Relaxed crystal structures

CuNbO3 (R3c), relaxed in r2SCAN:
{"group": "R3c", "cell": {"a": 5.192, "c": 14.25}, "sites": [["Cu", "6a", 0, 0, 0.26], ["Nb", "6a", 0, 0, 0.0012], ["O", "18b", 0.046, 0.3318, 0.0951]]}

KNbO2 (P63/mmc), relaxed in r2SCAN:
{"group": "P6_3/mmc", "cell": {"a": 3.01, "c": 12.879}, "sites": [["K", "2a", 0, 0, 0], ["Nb", "2d", "2/3", "1/3", 0.25], ["O", "4f", "1/3", "2/3", 0.1505]]}

KNbO2 (P63/mmc), relaxed in r2SCANh:
{"group": "P6_3/mmc", "cell": {"a": 3, "c": 12.862}, "sites": [["K", "2a", 0, 0, 0], ["Nb", "2d", "2/3", "1/3", 0.25], ["O", "4f", "1/3", "2/3", 0.1507]]}

KNbO2 (P-6m2), relaxed in r2SCAN:
{"group": "P-6m2", "cell": {"a": 3.009, "c": 6.436}, "sites": [["K", "1a", 0, 0, 0], ["Nb", "1f", "2/3", "1/3", 0.5], ["O", "2h", "1/3", "2/3", 0.3008]]}

KNbO2 (R3m), relaxed in r2SCAN:
{"group": "R3m", "cell": {"a": 3.003, "c": 19.509}, "sites": [["K", "3a", 0, 0, 0.832], ["Nb", "3a", 0, 0, 0.001], ["O", "3a", 0, 0, 0.4003], ["O", "3a", 0, 0, 0.2683]]}

KNbO2 (Cm), relaxed in r2SCAN:
{"group": "Cm", "cell": {"a": 5.375, "b": 9.31, "c": 6.572, "beta": 105.87}, "sites": [["K", "2a", 0.5, 0, 0.5], ["K", "4b", -0.0244, 0.1724, 0.4853], ["Nb", "2a", 0.0272, 0, -0.0124], ["Nb", "4b", 0.4573, 0.1436, -0.0132], ["O", "2a", 0.2342, 0, 0.7541], ["O", "4b", 0.2566, 0.333, 0.8148], ["O", "2a", 0.7148, 0, 0.1819], ["O", "4b", 0.211, 0.1667, 0.1824]]}
